Relaxed crystal structures

Co3RhSi8 (Pm-3m), relaxed in r2SCAN:
{"group": "Pm-3m", "cell": {"a": 5.395}, "sites": [["Co", "3c", 0, 0.5, 0.5], ["Rh", "1a", 0, 0, 0], ["Si", "8g", 0.2584, 0.2584, 0.2584]]}

NiRh3Si8 (Pm-3m), relaxed in r2SCAN:
{"group": "Pm-3m", "cell": {"a": 5.578}, "sites": [["Rh", "3c", 0, 0.5, 0.5], ["Ni", "1a", 0, 0, 0], ["Si", "8g", 0.2399, 0.2399, 0.2399]]}

Na3CaSi8 (P-3m1), relaxed in r2SCAN:
{"group": "P-3m1", "cell": {"a": 7.712, "c": 5.066}, "sites": [["Ca", "1a", 0, 0, 0], ["Na", "3e", 0.5, 0, 0], ["Si", "6i", 0.166, 0.834, 0.4223], ["Si", "2d", "1/3", "2/3", 0.5611]]}

Li3CaSi8 (P-3m1), relaxed in r2SCAN:
{"group": "P-3m1", "cell": {"a": 7.603, "c": 4.687}, "sites": [["Ca", "1a", 0, 0, 0], ["Li", "3e", 0.5, 0, 0], ["Si", "6i", 0.1708, 0.8292, 0.4315], ["Si", "2d", "1/3", "2/3", 0.632]]}

Na3CaSi8 (P-4m2), relaxed in r2SCAN:
{"group": "P-4m2", "cell": {"a": 4.146, "c": 13.836}, "sites": [["Ca", "1a", 0, 0, 0], ["Na", "1c", 0.5, 0.5, 0.5], ["Na", "2g", 0, 0.5, 0.2494], ["Si", "2e", 0, 0, 0.4168], ["Si", "2f", 0.5, 0.5, 0.0825], ["Si", "2g", 0, 0.5, 0.6662], ["Si", "2g", 0, 0.5, 0.8324]]}

K3BaSi8 (P6/mmm), relaxed in r2SCAN:
{"group": "P6/mmm", "cell": {"a": 8.032, "c": 5.352}, "sites": [["Ba", "1a", 0, 0, 0], ["K", "3f", 0.5, 0, 0], ["Si", "6m", 0.1662, 0.3324, 0.5], ["Si", "2d", "1/3", "2/3", 0.5]]}

RbK3Si8 (P6/mmm), relaxed in r2SCAN:
{"group": "P6/mmm", "cell": {"a": 7.982, "c": 5.573}, "sites": [["Rb", "1a", 0, 0, 0], ["K", "3f", 0.5, 0, 0], ["Si", "6m", 0.167, 0.334, 0.5], ["Si", "2d", "1/3", "2/3", 0.5]]}

KNa3Si8 (P6/mmm), relaxed in r2SCAN:
{"group": "P6/mmm", "cell": {"a": 7.933, "c": 4.957}, "sites": [["K", "1a", 0, 0, 0], ["Na", "3f", 0.5, 0, 0], ["Si", "6m", 0.1677, 0.3354, 0.5], ["Si", "2d", "1/3", "2/3", 0.5]]}

K3SrSi8 (P6/mmm), relaxed in r2SCAN:
{"group": "P6/mmm", "cell": {"a": 8.029, "c": 5.193}, "sites": [["Sr", "1a", 0, 0, 0], ["K", "3f", 0.5, 0, 0], ["Si", "6m", 0.1657, 0.3314, 0.5], ["Si", "2d", "1/3", "2/3", 0.5]]}

K3SrSi8 (P-3m1), relaxed in r2SCAN:
{"group": "P-3m1", "cell": {"a": 7.876, "c": 5.546}, "sites": [["Sr", "1a", 0, 0, 0], ["K", "3e", 0.5, 0, 0], ["Si", "6i", 0.1649, 0.8351, 0.4301], ["Si", "2d", "1/3", "2/3", 0.5315]]}
